Relaxed structures from a DFT study of an adlayer of C6H6 on Al-terminated Al3Ti(110)

They can include metastable forms and reference structures, such as a clean host or a free molecule. Learned potentials proposed many of the starting structures, and made any amorphous part.

A slab (Al66C6H6Ti18), relaxed in rev-vdW-DF2 with the first 48 atoms held:
96
Lattice="10.842 0 0 -2.7105 12.9145 0 0 0 27.5" pbc="T T F"
Al 1.355 2.152 6
Al 4.066 2.152 6
Al 6.776 2.152 6
Al 9.487 2.152 6
Al -1.355 6.457 6
Al 1.355 6.457 6
Al 4.066 6.457 6
Al 6.776 6.457 6
Al -1.355 10.762 6
Al 1.355 10.762 6
Al 4.066 10.762 6
Al 6.776 10.762 6
Al 0 0 7.355
Ti 2.711 0 7.355
Al 5.421 0 7.355
Ti 8.132 0 7.355
Ti 0 4.305 7.355
Al 2.71 4.305 7.355
Ti 5.421 4.305 7.355
Al 8.132 4.305 7.355
Al 0 8.61 7.355
Ti 2.711 8.61 7.355
Al 5.421 8.61 7.355
Ti 8.131 8.61 7.355
Al 1.355 2.152 8.71
Al 4.066 2.152 8.71
Al 6.776 2.152 8.71
Al 9.487 2.152 8.71
Al -1.355 6.457 8.71
Al 1.355 6.457 8.71
Al 4.066 6.457 8.71
Al 6.776 6.457 8.71
Al -1.355 10.762 8.71
Al 1.355 10.762 8.71
Al 4.066 10.762 8.71
Al 6.776 10.762 8.71
Ti 0 0 10.066
Al 2.711 0 10.066
Ti 5.421 0 10.066
Al 8.132 0 10.066
Al 0 4.305 10.066
Ti 2.71 4.305 10.066
Al 5.421 4.305 10.066
Ti 8.132 4.305 10.066
Ti 0 8.61 10.066
Al 2.711 8.61 10.066
Ti 5.421 8.61 10.066
Al 8.131 8.61 10.066
Al 1.355 2.152 11.409
Al 4.066 2.152 11.41
Al 6.776 2.153 11.41
Al 9.487 2.152 11.409
Al -1.356 6.457 11.397
Al 1.356 6.457 11.398
Al 4.066 6.458 11.404
Al 6.776 6.458 11.405
Al -1.356 10.761 11.412
Al 1.355 10.761 11.411
Al 4.065 10.762 11.409
Al 6.777 10.762 11.408
Ti 8.132 -0.001 12.785
Ti 0 4.313 12.779
Ti 5.421 4.305 12.783
Ti 2.711 8.607 12.778
Ti 8.13 8.607 12.778
Ti 0 12.913 12.784
Al 2.71 4.304 12.968
Al 8.132 4.304 12.968
Al 0 8.603 12.969
Al 5.421 8.614 12.954
Al -2.71 12.912 12.962
Al 2.71 12.913 12.962
Al 4.068 6.463 14.049
Al 6.773 6.464 14.05
Al 6.777 2.15 14.065
Al 1.353 2.152 14.06
Al 4.065 2.15 14.065
Al 9.489 2.152 14.06
Al 1.359 6.453 14.061
Al 9.484 6.454 14.061
Al -1.356 10.759 14.066
Al 1.356 10.76 14.064
Al 4.064 10.759 14.063
Al 6.778 10.758 14.062
H -1.607 7.979 17.01
H 0.853 8.379 17.023
H 8.353 5.651 17.146
C 9.431 5.828 17.147
C -0.916 7.136 17.073
C 0.463 7.36 17.085
C -0.529 4.747 17.234
C 0.847 4.97 17.24
C 1.345 6.276 17.163
H 2.422 6.452 17.185
H 9.924 3.729 17.286
H 1.539 4.127 17.295

A slab (Al66C6H6Ti18), relaxed in rev-vdW-DF2 with the first 48 atoms held:
96
Lattice="10.842 0 0 -2.7105 12.9145 0 0 0 27.5" pbc="T T F"
Al 1.355 2.152 6
Al 4.066 2.152 6
Al 6.776 2.152 6
Al 9.487 2.152 6
Al -1.355 6.457 6
Al 1.355 6.457 6
Al 4.066 6.457 6
Al 6.776 6.457 6
Al -1.355 10.762 6
Al 1.355 10.762 6
Al 4.066 10.762 6
Al 6.776 10.762 6
Al 0 0 7.355
Ti 2.711 0 7.355
Al 5.421 0 7.355
Ti 8.132 0 7.355
Ti 0 4.305 7.355
Al 2.71 4.305 7.355
Ti 5.421 4.305 7.355
Al 8.132 4.305 7.355
Al 0 8.61 7.355
Ti 2.711 8.61 7.355
Al 5.421 8.61 7.355
Ti 8.131 8.61 7.355
Al 1.355 2.152 8.71
Al 4.066 2.152 8.71
Al 6.776 2.152 8.71
Al 9.487 2.152 8.71
Al -1.355 6.457 8.71
Al 1.355 6.457 8.71
Al 4.066 6.457 8.71
Al 6.776 6.457 8.71
Al -1.355 10.762 8.71
Al 1.355 10.762 8.71
Al 4.066 10.762 8.71
Al 6.776 10.762 8.71
Ti 0 0 10.066
Al 2.711 0 10.066
Ti 5.421 0 10.066
Al 8.132 0 10.066
Al 0 4.305 10.066
Ti 2.71 4.305 10.066
Al 5.421 4.305 10.066
Ti 8.132 4.305 10.066
Ti 0 8.61 10.066
Al 2.711 8.61 10.066
Ti 5.421 8.61 10.066
Al 8.131 8.61 10.066
Al 1.356 2.153 11.404
Al 4.066 2.153 11.405
Al 6.776 2.152 11.397
Al 9.487 2.152 11.398
Al -1.355 6.457 11.411
Al 1.354 6.458 11.409
Al 4.067 6.458 11.408
Al 6.776 6.456 11.412
Al -1.355 10.762 11.41
Al 1.355 10.762 11.41
Al 4.066 10.762 11.41
Al 6.776 10.762 11.409
Ti 2.71 0 12.783
Ti 8.132 0.008 12.78
Ti 0.001 4.303 12.778
Ti 5.42 4.302 12.778
Ti 2.711 8.609 12.785
Ti 8.131 8.609 12.784
Al -0.001 -0.001 12.968
Al 5.422 0 12.968
Al 2.71 4.31 12.954
Al 8.131 4.299 12.968
Al 0 8.608 12.962
Al 5.421 8.608 12.963
Al 1.358 2.158 14.049
Al 4.062 2.159 14.05
Al 6.774 2.15 14.061
Al 9.49 2.15 14.061
Al -1.354 6.455 14.064
Al 1.354 6.454 14.063
Al 4.067 6.454 14.062
Al 6.775 6.455 14.066
Al -1.356 10.76 14.065
Al 1.356 10.76 14.065
Al 4.068 10.762 14.061
Al 6.774 10.762 14.061
H 6.419 3.627 17.001
H 8.852 4.168 17.004
C 7.157 2.825 17.071
C 8.522 3.129 17.079
H 5.673 1.254 17.162
C 6.739 1.491 17.16
C 9.464 2.099 17.165
H -0.312 2.337 17.183
C 7.682 0.464 17.258
C 9.043 0.766 17.257
H 4.642 12.34 17.32
H 7.072 12.88 17.319

A slab (Al66C6H6Ti18), relaxed in rev-vdW-DF2 with the first 48 atoms held:
96
Lattice="10.842 0 0 -2.7105 12.9145 0 0 0 27.5" pbc="T T F"
Al 1.355 2.152 6
Al 4.066 2.152 6
Al 6.776 2.152 6
Al 9.487 2.152 6
Al -1.355 6.457 6
Al 1.355 6.457 6
Al 4.066 6.457 6
Al 6.776 6.457 6
Al -1.355 10.762 6
Al 1.355 10.762 6
Al 4.066 10.762 6
Al 6.776 10.762 6
Al 0 0 7.355
Ti 2.711 0 7.355
Al 5.421 0 7.355
Ti 8.132 0 7.355
Ti 0 4.305 7.355
Al 2.71 4.305 7.355
Ti 5.421 4.305 7.355
Al 8.132 4.305 7.355
Al 0 8.61 7.355
Ti 2.711 8.61 7.355
Al 5.421 8.61 7.355
Ti 8.131 8.61 7.355
Al 1.355 2.152 8.71
Al 4.066 2.152 8.71
Al 6.776 2.152 8.71
Al 9.487 2.152 8.71
Al -1.355 6.457 8.71
Al 1.355 6.457 8.71
Al 4.066 6.457 8.71
Al 6.776 6.457 8.71
Al -1.355 10.762 8.71
Al 1.355 10.762 8.71
Al 4.066 10.762 8.71
Al 6.776 10.762 8.71
Ti 0 0 10.066
Al 2.711 0 10.066
Ti 5.421 0 10.066
Al 8.132 0 10.066
Al 0 4.305 10.066
Ti 2.71 4.305 10.066
Al 5.421 4.305 10.066
Ti 8.132 4.305 10.066
Ti 0 8.61 10.066
Al 2.711 8.61 10.066
Ti 5.421 8.61 10.066
Al 8.131 8.61 10.066
Al 1.356 2.153 11.404
Al 4.066 2.153 11.405
Al 6.776 2.152 11.397
Al 9.488 2.152 11.398
Al -1.355 6.457 11.411
Al 1.355 6.458 11.409
Al 4.067 6.458 11.408
Al 6.776 6.457 11.412
Al -1.355 10.762 11.41
Al 1.355 10.763 11.41
Al 4.066 10.762 11.41
Al 6.776 10.762 11.409
Ti 2.711 0 12.783
Ti 8.132 0.009 12.78
Ti 0.002 4.303 12.777
Ti 5.42 4.302 12.777
Ti 2.711 8.61 12.785
Ti 8.132 8.609 12.785
Al 0 0 12.969
Al 5.422 0 12.969
Al 2.711 4.31 12.954
Al 8.132 4.3 12.967
Al 0 8.608 12.962
Al 5.422 8.608 12.963
Al 1.359 2.158 14.048
Al 4.063 2.159 14.05
Al 6.774 2.152 14.061
Al 9.491 2.152 14.061
Al -1.354 6.455 14.064
Al 1.355 6.454 14.063
Al 4.068 6.454 14.062
Al 6.776 6.455 14.066
Al -1.356 10.76 14.065
Al 1.356 10.76 14.064
Al 4.069 10.762 14.061
Al 6.774 10.763 14.061
H 6.212 3.431 17.027
H 8.546 4.298 16.992
C 9.438 2.333 17.136
H -0.381 2.715 17.137
C 7.052 2.736 17.08
C 8.362 3.224 17.069
H 5.797 0.976 17.184
C 9.204 0.955 17.231
C 6.821 1.357 17.173
H 10.047 0.263 17.278
C 7.896 0.469 17.253
H 5.004 12.31 17.317

A slab (Al66C6H6Ti18), relaxed in rev-vdW-DF2 with the first 48 atoms held:
96
Lattice="10.842 0 0 -2.7105 12.9145 0 0 0 27.5" pbc="T T F"
Al 1.355 2.152 6
Al 4.066 2.152 6
Al 6.776 2.152 6
Al 9.487 2.152 6
Al -1.355 6.457 6
Al 1.355 6.457 6
Al 4.066 6.457 6
Al 6.776 6.457 6
Al -1.355 10.762 6
Al 1.355 10.762 6
Al 4.066 10.762 6
Al 6.776 10.762 6
Al 0 0 7.355
Ti 2.711 0 7.355
Al 5.421 0 7.355
Ti 8.132 0 7.355
Ti 0 4.305 7.355
Al 2.71 4.305 7.355
Ti 5.421 4.305 7.355
Al 8.132 4.305 7.355
Al 0 8.61 7.355
Ti 2.711 8.61 7.355
Al 5.421 8.61 7.355
Ti 8.131 8.61 7.355
Al 1.355 2.152 8.71
Al 4.066 2.152 8.71
Al 6.776 2.152 8.71
Al 9.487 2.152 8.71
Al -1.355 6.457 8.71
Al 1.355 6.457 8.71
Al 4.066 6.457 8.71
Al 6.776 6.457 8.71
Al -1.355 10.762 8.71
Al 1.355 10.762 8.71
Al 4.066 10.762 8.71
Al 6.776 10.762 8.71
Ti 0 0 10.066
Al 2.711 0 10.066
Ti 5.421 0 10.066
Al 8.132 0 10.066
Al 0 4.305 10.066
Ti 2.71 4.305 10.066
Al 5.421 4.305 10.066
Ti 8.132 4.305 10.066
Ti 0 8.61 10.066
Al 2.711 8.61 10.066
Ti 5.421 8.61 10.066
Al 8.131 8.61 10.066
Al 1.356 2.152 11.409
Al 4.065 2.152 11.41
Al 6.776 2.152 11.41
Al 9.487 2.152 11.41
Al -1.356 6.458 11.411
Al 1.356 6.458 11.411
Al 4.065 6.457 11.408
Al 6.777 6.457 11.409
Al -1.356 10.762 11.398
Al 1.356 10.763 11.398
Al 4.066 10.762 11.404
Al 6.776 10.762 11.404
Ti 8.132 0 12.783
Ti 0 4.306 12.784
Ti 5.421 4.305 12.785
Ti 2.712 8.612 12.777
Ti 8.13 8.612 12.777
Ti 0 12.906 12.78
Al 0.001 0 12.969
Al 5.42 0.001 12.968
Al 2.711 4.306 12.962
Al 8.132 4.307 12.962
Al 0 8.615 12.967
Al 5.421 8.605 12.954
Al 4.069 10.757 14.05
Al 6.773 10.756 14.049
Al 1.357 2.152 14.06
Al 4.063 2.152 14.062
Al 6.776 2.155 14.064
Al 9.488 2.155 14.065
Al -1.356 6.46 14.065
Al 1.357 6.459 14.065
Al 4.064 6.461 14.062
Al 6.778 6.461 14.063
Al -1.358 10.763 14.062
Al 1.359 10.763 14.06
H 0.493 8.65 16.994
H -1.877 9.413 17.006
C 0.262 9.714 17.071
C -1.069 10.144 17.07
H 2.335 10.316 17.162
C 1.296 10.653 17.151
C -1.362 11.511 17.163
H -2.401 11.846 17.166
C 1 12.018 17.246
H 2.152 0.596 17.32
C -0.327 12.446 17.255
H 1.811 12.747 17.303

A slab (Al66C6H6Ti18), relaxed in rev-vdW-DF2 with the first 48 atoms held:
96
Lattice="10.842 0 0 -2.7105 12.9145 0 0 0 27.5" pbc="T T F"
Al 1.355 2.152 6
Al 4.066 2.152 6
Al 6.776 2.152 6
Al 9.487 2.152 6
Al -1.355 6.457 6
Al 1.355 6.457 6
Al 4.066 6.457 6
Al 6.776 6.457 6
Al -1.355 10.762 6
Al 1.355 10.762 6
Al 4.066 10.762 6
Al 6.776 10.762 6
Al 0 0 7.355
Ti 2.711 0 7.355
Al 5.421 0 7.355
Ti 8.132 0 7.355
Ti 0 4.305 7.355
Al 2.71 4.305 7.355
Ti 5.421 4.305 7.355
Al 8.132 4.305 7.355
Al 0 8.61 7.355
Ti 2.711 8.61 7.355
Al 5.421 8.61 7.355
Ti 8.131 8.61 7.355
Al 1.355 2.152 8.71
Al 4.066 2.152 8.71
Al 6.776 2.152 8.71
Al 9.487 2.152 8.71
Al -1.355 6.457 8.71
Al 1.355 6.457 8.71
Al 4.066 6.457 8.71
Al 6.776 6.457 8.71
Al -1.355 10.762 8.71
Al 1.355 10.762 8.71
Al 4.066 10.762 8.71
Al 6.776 10.762 8.71
Ti 0 0 10.066
Al 2.711 0 10.066
Ti 5.421 0 10.066
Al 8.132 0 10.066
Al 0 4.305 10.066
Ti 2.71 4.305 10.066
Al 5.421 4.305 10.066
Ti 8.132 4.305 10.066
Ti 0 8.61 10.066
Al 2.711 8.61 10.066
Ti 5.421 8.61 10.066
Al 8.131 8.61 10.066
Al 1.355 2.152 11.404
Al 4.065 2.153 11.398
Al 6.777 2.153 11.398
Al 9.487 2.152 11.405
Al -1.355 6.457 11.41
Al 1.355 6.457 11.41
Al 4.066 6.457 11.409
Al 6.776 6.457 11.41
Al -1.354 10.762 11.409
Al 1.355 10.763 11.411
Al 4.066 10.763 11.411
Al 6.775 10.762 11.408
Ti 2.709 0.002 12.778
Ti 8.132 0.002 12.778
Ti 0 4.304 12.783
Ti 5.421 4.296 12.78
Ti 2.71 8.611 12.784
Ti 8.131 8.61 12.785
Al 5.42 0.006 12.968
Al 2.711 4.305 12.969
Al 8.13 4.305 12.968
Al 0 8.611 12.962
Al 5.421 8.611 12.962
Al 8.131 12.909 12.954
Al 1.351 2.145 14.048
Al 9.489 2.145 14.05
Al 4.062 2.154 14.062
Al 6.779 2.155 14.06
Al -1.356 6.459 14.064
Al 1.356 6.459 14.065
Al 4.068 6.457 14.06
Al 6.773 6.457 14.062
Al -1.354 10.765 14.063
Al 1.354 10.764 14.064
Al 4.066 10.764 14.065
Al 6.774 10.765 14.062
H 6.536 0.288 16.998
H 4.047 0.408 16.986
C 4.638 1.322 17.067
C 6.034 1.255 17.075
C 6.788 2.431 17.171
H 7.878 2.378 17.191
H 2.908 2.617 17.165
C 3.999 2.565 17.158
C 4.754 3.738 17.261
C 6.147 3.671 17.267
H 6.739 4.586 17.336
H 4.251 4.705 17.325

A slab (Al66C12H12Ti18), relaxed in rev-vdW-DF2 with the first 48 atoms held:
108
Lattice="10.842 0 0 -2.7105 12.9145 0 0 0 27.5" pbc="T T F"
Al 1.355 2.152 6
Al 4.066 2.152 6
Al 6.776 2.152 6
Al 9.487 2.152 6
Al -1.355 6.457 6
Al 1.355 6.457 6
Al 4.066 6.457 6
Al 6.776 6.457 6
Al -1.355 10.762 6
Al 1.355 10.762 6
Al 4.066 10.762 6
Al 6.776 10.762 6
Al 0 0 7.355
Ti 2.711 0 7.355
Al 5.421 0 7.355
Ti 8.132 0 7.355
Ti 0 4.305 7.355
Al 2.71 4.305 7.355
Ti 5.421 4.305 7.355
Al 8.132 4.305 7.355
Al 0 8.61 7.355
Ti 2.711 8.61 7.355
Al 5.421 8.61 7.355
Ti 8.131 8.61 7.355
Al 1.355 2.152 8.71
Al 4.066 2.152 8.71
Al 6.776 2.152 8.71
Al 9.487 2.152 8.71
Al -1.355 6.457 8.71
Al 1.355 6.457 8.71
Al 4.066 6.457 8.71
Al 6.776 6.457 8.71
Al -1.355 10.762 8.71
Al 1.355 10.762 8.71
Al 4.066 10.762 8.71
Al 6.776 10.762 8.71
Ti 0 0 10.066
Al 2.711 0 10.066
Ti 5.421 0 10.066
Al 8.132 0 10.066
Al 0 4.305 10.066
Ti 2.71 4.305 10.066
Al 5.421 4.305 10.066
Ti 8.132 4.305 10.066
Ti 0 8.61 10.066
Al 2.711 8.61 10.066
Ti 5.421 8.61 10.066
Al 8.131 8.61 10.066
Al 1.355 2.152 11.401
Al 4.066 2.152 11.401
Al 6.777 2.153 11.407
Al 9.486 2.153 11.408
Al -1.355 6.458 11.409
Al 1.356 6.457 11.412
Al 4.066 6.457 11.414
Al 6.776 6.458 11.413
Al -1.355 10.762 11.409
Al 1.354 10.762 11.407
Al 4.065 10.763 11.398
Al 6.777 10.763 11.398
Ti 2.711 0.008 12.783
Ti -0.001 4.303 12.78
Ti 5.422 4.304 12.779
Ti 2.709 8.612 12.78
Ti 8.132 8.613 12.781
Ti 5.421 12.908 12.78
Al 0 0.001 12.974
Al 5.421 0.001 12.975
Al 2.711 4.303 12.967
Al 8.132 4.31 12.955
Al 0 8.606 12.956
Al 5.421 8.612 12.968
Al 1.354 2.155 14.063
Al 4.069 2.155 14.062
Al 6.781 2.158 14.053
Al 9.482 2.158 14.055
Al -1.355 6.458 14.064
Al 1.356 6.46 14.067
Al 4.066 6.458 14.067
Al 6.776 6.455 14.068
Al -1.351 10.759 14.056
Al 1.35 10.759 14.053
Al 4.062 10.762 14.058
Al 6.779 10.762 14.058
H 1.275 4.114 16.976
H 3.757 4.347 16.958
H 4.34 8.779 17.018
H 6.825 8.982 17.03
C 1.909 3.236 17.121
C 3.299 3.367 17.113
C 4.81 9.761 17.112
C 6.202 9.875 17.117
H 2.927 10.817 17.207
C 4.016 10.909 17.207
C 6.797 11.137 17.221
H 7.886 11.223 17.227
H 0.241 1.878 17.311
C 1.329 1.976 17.301
C 4.107 2.237 17.281
H 5.194 2.344 17.277
C 4.613 12.169 17.317
C 6.003 12.283 17.325
H 6.704 0.151 17.38
H 9.179 0.353 17.396
C 2.136 0.849 17.478
C 3.525 0.979 17.466
H 4.155 0.096 17.593
H -1.029 12.78 17.613

A slab (Al66C12H12Ti18), relaxed in rev-vdW-DF2 with the first 48 atoms held:
108
Lattice="10.842 0 0 -2.7105 12.9145 0 0 0 27.5" pbc="T T F"
Al 1.355 2.152 6
Al 4.066 2.152 6
Al 6.776 2.152 6
Al 9.487 2.152 6
Al -1.355 6.457 6
Al 1.355 6.457 6
Al 4.066 6.457 6
Al 6.776 6.457 6
Al -1.355 10.762 6
Al 1.355 10.762 6
Al 4.066 10.762 6
Al 6.776 10.762 6
Al 0 0 7.355
Ti 2.711 0 7.355
Al 5.421 0 7.355
Ti 8.132 0 7.355
Ti 0 4.305 7.355
Al 2.71 4.305 7.355
Ti 5.421 4.305 7.355
Al 8.132 4.305 7.355
Al 0 8.61 7.355
Ti 2.711 8.61 7.355
Al 5.421 8.61 7.355
Ti 8.131 8.61 7.355
Al 1.355 2.152 8.71
Al 4.066 2.152 8.71
Al 6.776 2.152 8.71
Al 9.487 2.152 8.71
Al -1.355 6.457 8.71
Al 1.355 6.457 8.71
Al 4.066 6.457 8.71
Al 6.776 6.457 8.71
Al -1.355 10.762 8.71
Al 1.355 10.762 8.71
Al 4.066 10.762 8.71
Al 6.776 10.762 8.71
Ti 0 0 10.066
Al 2.711 0 10.066
Ti 5.421 0 10.066
Al 8.132 0 10.066
Al 0 4.305 10.066
Ti 2.71 4.305 10.066
Al 5.421 4.305 10.066
Ti 8.132 4.305 10.066
Ti 0 8.61 10.066
Al 2.711 8.61 10.066
Ti 5.421 8.61 10.066
Al 8.131 8.61 10.066
Al 1.355 2.152 11.399
Al 4.066 2.152 11.402
Al 6.777 2.153 11.409
Al 9.486 2.152 11.407
Al -1.355 6.457 11.41
Al 1.356 6.457 11.412
Al 4.066 6.457 11.414
Al 6.776 6.458 11.412
Al -1.354 10.762 11.407
Al 1.355 10.762 11.409
Al 4.066 10.762 11.4
Al 6.777 10.763 11.398
Ti 2.711 0.007 12.783
Ti -0.002 4.303 12.779
Ti 5.422 4.303 12.78
Ti 2.71 8.611 12.78
Ti 8.134 8.612 12.779
Ti 5.421 12.907 12.781
Al 0 0 12.977
Al 5.422 0 12.976
Al 2.71 4.304 12.965
Al 8.13 4.309 12.956
Al 0.001 8.606 12.956
Al 5.422 8.609 12.965
Al 1.351 2.157 14.061
Al 4.067 2.155 14.063
Al 6.779 2.155 14.058
Al 9.479 2.157 14.051
Al -1.355 6.457 14.064
Al 1.356 6.46 14.066
Al 4.066 6.458 14.068
Al 6.777 6.455 14.067
Al -1.348 10.759 14.052
Al 1.353 10.759 14.058
Al 4.065 10.757 14.06
Al 6.781 10.756 14.058
H 0.863 3.944 16.909
H 3.284 4.518 16.943
H 5.532 8.332 16.989
C 1.607 3.163 17.076
C 2.965 3.485 17.098
C 5.527 9.418 17.099
H 3.372 9.562 17.136
H 7.68 9.583 17.06
C 6.734 10.123 17.13
H 0.135 1.59 17.244
C 4.316 10.11 17.174
C 1.2 1.835 17.259
C 3.917 2.48 17.295
H 4.979 2.734 17.312
C 4.314 11.504 17.299
C 6.728 11.518 17.256
H 3.366 12.043 17.347
H 7.673 12.065 17.273
C 5.518 12.208 17.348
H 8.223 0.382 17.429
C 2.151 0.833 17.468
C 3.507 1.156 17.484
H 4.25 0.372 17.639
H -0.872 12.711 17.606

A slab (Al66C12H12Ti18), relaxed in rev-vdW-DF2 with the first 48 atoms held:
108
Lattice="10.842 0 0 -2.7105 12.9145 0 0 0 27.5" pbc="T T F"
Al 1.355 2.152 6
Al 4.066 2.152 6
Al 6.776 2.152 6
Al 9.487 2.152 6
Al -1.355 6.457 6
Al 1.355 6.457 6
Al 4.066 6.457 6
Al 6.776 6.457 6
Al -1.355 10.762 6
Al 1.355 10.762 6
Al 4.066 10.762 6
Al 6.776 10.762 6
Al 0 0 7.355
Ti 2.711 0 7.355
Al 5.421 0 7.355
Ti 8.132 0 7.355
Ti 0 4.305 7.355
Al 2.71 4.305 7.355
Ti 5.421 4.305 7.355
Al 8.132 4.305 7.355
Al 0 8.61 7.355
Ti 2.711 8.61 7.355
Al 5.421 8.61 7.355
Ti 8.131 8.61 7.355
Al 1.355 2.152 8.71
Al 4.066 2.152 8.71
Al 6.776 2.152 8.71
Al 9.487 2.152 8.71
Al -1.355 6.457 8.71
Al 1.355 6.457 8.71
Al 4.066 6.457 8.71
Al 6.776 6.457 8.71
Al -1.355 10.762 8.71
Al 1.355 10.762 8.71
Al 4.066 10.762 8.71
Al 6.776 10.762 8.71
Ti 0 0 10.066
Al 2.711 0 10.066
Ti 5.421 0 10.066
Al 8.132 0 10.066
Al 0 4.305 10.066
Ti 2.71 4.305 10.066
Al 5.421 4.305 10.066
Ti 8.132 4.305 10.066
Ti 0 8.61 10.066
Al 2.711 8.61 10.066
Ti 5.421 8.61 10.066
Al 8.131 8.61 10.066
Al 1.355 2.153 11.408
Al 4.064 2.153 11.407
Al 6.775 2.152 11.399
Al 9.486 2.152 11.4
Al -1.356 6.458 11.414
Al 1.354 6.459 11.413
Al 4.065 6.458 11.41
Al 6.776 6.457 11.412
Al -1.356 10.763 11.398
Al 1.355 10.763 11.4
Al 4.065 10.762 11.411
Al 6.774 10.762 11.406
Ti 8.13 0.008 12.782
Ti 0 4.304 12.779
Ti 5.418 4.304 12.78
Ti 2.709 8.613 12.782
Ti 8.128 8.613 12.779
Ti -0.002 12.908 12.781
Al 5.419 0.002 12.974
Al 10.84 0.001 12.975
Al 2.708 4.311 12.956
Al 8.13 4.305 12.966
Al -0.003 8.613 12.968
Al 5.418 8.607 12.956
Al 1.358 2.158 14.054
Al 4.059 2.159 14.053
Al 6.772 2.157 14.06
Al 9.488 2.156 14.061
Al 1.353 6.456 14.068
Al 4.064 6.458 14.064
Al 6.775 6.461 14.066
Al 9.484 6.459 14.067
Al -1.362 10.763 14.059
Al 1.354 10.764 14.06
Al 4.066 10.759 14.059
Al 6.767 10.76 14.051
H 6.675 4.128 16.928
H 9.159 4.34 16.961
H -1.256 8.831 16.999
C 7.299 3.244 17.078
C 8.69 3.363 17.098
H 1.232 8.942 17.071
C -0.754 9.793 17.117
H 5.616 1.897 17.223
C 6.704 1.987 17.235
C 0.641 9.856 17.157
H 8.244 10.916 17.186
C -1.507 10.969 17.212
C 9.484 2.224 17.271
H -0.271 2.322 17.29
C 1.28 11.094 17.293
H 2.37 11.139 17.326
H 1.255 0.207 17.417
C 7.498 0.851 17.418
C 8.887 0.97 17.436
C -0.867 12.204 17.353
C 0.525 12.266 17.395
H 3.735 0.317 17.493
H 4.323 12.784 17.533
H 9.508 0.082 17.568

A slab (Al66C12H12Ti18), relaxed in rev-vdW-DF2 with the first 48 atoms held:
108
Lattice="10.842 0 0 -2.7105 12.9145 0 0 0 27.5" pbc="T T F"
Al 1.355 2.152 6
Al 4.066 2.152 6
Al 6.776 2.152 6
Al 9.487 2.152 6
Al -1.355 6.457 6
Al 1.355 6.457 6
Al 4.066 6.457 6
Al 6.776 6.457 6
Al -1.355 10.762 6
Al 1.355 10.762 6
Al 4.066 10.762 6
Al 6.776 10.762 6
Al 0 0 7.355
Ti 2.711 0 7.355
Al 5.421 0 7.355
Ti 8.132 0 7.355
Ti 0 4.305 7.355
Al 2.71 4.305 7.355
Ti 5.421 4.305 7.355
Al 8.132 4.305 7.355
Al 0 8.61 7.355
Ti 2.711 8.61 7.355
Al 5.421 8.61 7.355
Ti 8.131 8.61 7.355
Al 1.355 2.152 8.71
Al 4.066 2.152 8.71
Al 6.776 2.152 8.71
Al 9.487 2.152 8.71
Al -1.355 6.457 8.71
Al 1.355 6.457 8.71
Al 4.066 6.457 8.71
Al 6.776 6.457 8.71
Al -1.355 10.762 8.71
Al 1.355 10.762 8.71
Al 4.066 10.762 8.71
Al 6.776 10.762 8.71
Ti 0 0 10.066
Al 2.711 0 10.066
Ti 5.421 0 10.066
Al 8.132 0 10.066
Al 0 4.305 10.066
Ti 2.71 4.305 10.066
Al 5.421 4.305 10.066
Ti 8.132 4.305 10.066
Ti 0 8.61 10.066
Al 2.711 8.61 10.066
Ti 5.421 8.61 10.066
Al 8.131 8.61 10.066
Al 1.354 2.152 11.397
Al 4.067 2.152 11.398
Al 6.776 2.153 11.409
Al 9.487 2.153 11.409
Al -1.354 6.458 11.397
Al 1.355 6.456 11.409
Al 4.066 6.456 11.409
Al 6.775 6.458 11.398
Al -1.355 10.762 11.412
Al 1.355 10.762 11.412
Al 4.066 10.762 11.413
Al 6.777 10.762 11.412
Ti 2.71 0.008 12.782
Ti 8.132 0.001 12.786
Ti 0 4.305 12.773
Ti 5.421 4.304 12.773
Ti 2.71 8.609 12.786
Ti 8.131 8.602 12.782
Al 0 0 12.969
Al 5.42 0.001 12.969
Al 2.711 4.298 12.962
Al 8.132 4.311 12.961
Al -0.001 8.609 12.969
Al 5.421 8.609 12.969
Al 1.351 2.155 14.056
Al 4.069 2.155 14.058
Al 6.778 2.16 14.056
Al 9.485 2.16 14.057
Al 1.357 6.449 14.056
Al 4.064 6.45 14.057
Al -1.351 6.454 14.056
Al 6.772 6.454 14.057
Al -1.355 10.762 14.063
Al 1.352 10.764 14.065
Al 4.065 10.762 14.07
Al 6.779 10.759 14.066
C 3.828 2.653 17.143
C 2.537 3.19 17.134
H 4.695 3.315 17.095
H 2.394 4.27 17.061
H 7.831 4.317 17.052
H -0.704 5.257 17.069
C 7.981 5.397 17.128
C 9.276 5.925 17.129
H 5.019 0.847 17.223
C 4.01 1.267 17.221
C 1.43 2.337 17.188
H 0.42 2.752 17.183
H 5.868 5.847 17.196
C 6.88 6.256 17.196
C -1.374 7.31 17.211
H -0.363 7.722 17.206
H 0.746 0.289 17.298
C 2.903 0.418 17.286
C 1.614 0.951 17.266
C 7.074 7.64 17.279
C 8.367 8.165 17.29
H 6.211 8.309 17.321
H 8.517 9.245 17.339
H 0.336 12.252 17.332
